Relaxed structures: YCu6O8

In YCu6O8, one O atom in 32 was replaced by B or N. All runs used one cell of 60 atoms, in which the atoms and the lattice relaxed.

YCu6O8 (Fm-3m), relaxed in r2SCAN:
{"group": "Fm-3m", "cell": {"a": 9.212}, "sites": [["Cu", "24d", 0, 0.25, 0.25], ["O", "32f", 0.1449, 0.1449, 0.1449], ["Y", "4a", 0, 0, 0]]}

YCu6O8 (Fm-3m), relaxed in PBEsol:
{"group": "Fm-3m", "cell": {"a": 9.189}, "sites": [["Cu", "24d", 0, 0.25, 0.25], ["O", "32f", 0.1446, 0.1446, 0.1446], ["Y", "4a", 0, 0, 0]]}

B substituting for O in YCu6O8 (Fm-3m), 1 in 32, relaxed in r2SCAN:
{"group": "R3", "cell": {"a": 13.1, "c": 16.175}, "sites": [["B", "3a", 0, 0, 0.2645], ["Cu", "9b", 0.0038, 0.2537, 0.5008], ["Cu", "9b", 0.0713, 0.1684, 0.1559], ["Cu", "9b", 0.0818, 0.9164, 0.6633], ["Cu", "9b", 0.0843, 0.6668, 0.1668], ["Cu", "9b", 0.0875, 0.6711, 0.6642], ["Cu", "9b", 0.0904, 0.4148, 0.6656], ["Cu", "9b", 0.1675, 0.0844, 0.8286], ["Cu", "9b", 0.2093, 0.1051, 0.3347], ["O", "3a", 0, 0, 0.8488], ["O", "9b", 0.0005, 0.5017, 0.1426], ["O", "9b", 0.0265, 0.7638, 0.6156], ["O", "9b", 0.0283, 0.1176, 0.2691], ["O", "9b", 0.0287, 0.2627, 0.6161], ["O", "9b", 0.0748, 0.3895, 0.0528], ["O", "9b", 0.0818, 0.6869, 0.0498], ["O", "9b", 0.0918, 0.1862, 0.0432], ["O", "9b", 0.1417, 0.0705, 0.7112], ["O", "9b", 0.1691, 0.3414, 0.189], ["O", "9b", 0.1925, 0.0975, 0.9454], ["Y", "3a", 0, 0, 0.9885], ["Y", "9b", 0.1666, 0.3351, 0.3312]]}

B substituting for O in YCu6O8 (Fm-3m), 1 in 32, relaxed in PBEsol:
{"group": "R3", "cell": {"a": 13.047, "c": 16.155}, "sites": [["B", "3a", 0, 0, 0.2635], ["Cu", "9b", 0.0033, 0.2539, 0.5008], ["Cu", "9b", 0.0695, 0.1662, 0.1564], ["Cu", "9b", 0.0818, 0.9164, 0.6632], ["Cu", "9b", 0.0841, 0.6673, 0.167], ["Cu", "9b", 0.0879, 0.6708, 0.6644], ["Cu", "9b", 0.0909, 0.4151, 0.6657], ["Cu", "9b", 0.1677, 0.0846, 0.8282], ["Cu", "9b", 0.2114, 0.1062, 0.3352], ["O", "3a", 0, 0, 0.8485], ["O", "9b", 0.0009, 0.5019, 0.1422], ["O", "9b", 0.0257, 0.1178, 0.2692], ["O", "9b", 0.026, 0.7635, 0.6157], ["O", "9b", 0.0281, 0.2624, 0.616], ["O", "9b", 0.0739, 0.3893, 0.0529], ["O", "9b", 0.0812, 0.6863, 0.05], ["O", "9b", 0.0911, 0.1848, 0.044], ["O", "9b", 0.1426, 0.0709, 0.7109], ["O", "9b", 0.168, 0.3391, 0.1891], ["O", "9b", 0.1922, 0.0975, 0.9449], ["Y", "3a", 0, 0, 0.9878], ["Y", "9b", 0.166, 0.3341, 0.3308]]}

N substituting for O in YCu6O8 (Fm-3m), 1 in 32, relaxed in r2SCAN:
{"group": "R3m", "cell": {"a": 13.012, "c": 15.988}, "sites": [["Cu", "9b", 0.0813, 0.1625, 0.1682], ["Cu", "9b", 0.0834, 0.1668, 0.6661], ["Cu", "9b", 0.1672, 0.0836, 0.8327], ["Cu", "9b", 0.1677, 0.0839, 0.3333], ["Cu", "18c", 0.0831, 0.4158, 0.1666], ["Cu", "18c", 0.0839, 0.417, 0.6673], ["N", "3a", 0, 0, 0.1438], ["O", "3a", 0, 0, 0.8536], ["O", "9b", 0.0011, 0.5005, 0.1447], ["O", "9b", 0.0015, 0.5007, 0.8557], ["O", "9b", 0.0699, 0.1399, 0.285], ["O", "9b", 0.0959, 0.1917, 0.0496], ["O", "9b", 0.1405, 0.0702, 0.7144], ["O", "9b", 0.1932, 0.0966, 0.9509], ["O", "18c", 0.0266, 0.2637, 0.6182], ["O", "18c", 0.096, 0.4027, 0.0486], ["Y", "3a", 0, 0, 0.9975], ["Y", "9b", 0.1669, 0.3337, 0.3332]]}

N substituting for O in YCu6O8 (Fm-3m), 1 in 32, relaxed in PBEsol:
{"group": "R3m", "cell": {"a": 12.976, "c": 15.954}, "sites": [["Cu", "9b", 0.0811, 0.1622, 0.1683], ["Cu", "9b", 0.0834, 0.1668, 0.6661], ["Cu", "9b", 0.1673, 0.0836, 0.8326], ["Cu", "9b", 0.1677, 0.0838, 0.3336], ["Cu", "18c", 0.0832, 0.4158, 0.1666], ["Cu", "18c", 0.084, 0.417, 0.6672], ["N", "3a", 0, 0, 0.1438], ["O", "3a", 0, 0, 0.8539], ["O", "9b", 0.0012, 0.5006, 0.1444], ["O", "9b", 0.0018, 0.5009, 0.8559], ["O", "9b", 0.07, 0.14, 0.2853], ["O", "9b", 0.0956, 0.1912, 0.0493], ["O", "9b", 0.1408, 0.0704, 0.7143], ["O", "9b", 0.1929, 0.0964, 0.9509], ["O", "18c", 0.0262, 0.2635, 0.6182], ["O", "18c", 0.0958, 0.4028, 0.0486], ["Y", "3a", 0, 0, 0.9971], ["Y", "9b", 0.1669, 0.3338, 0.3332]]}
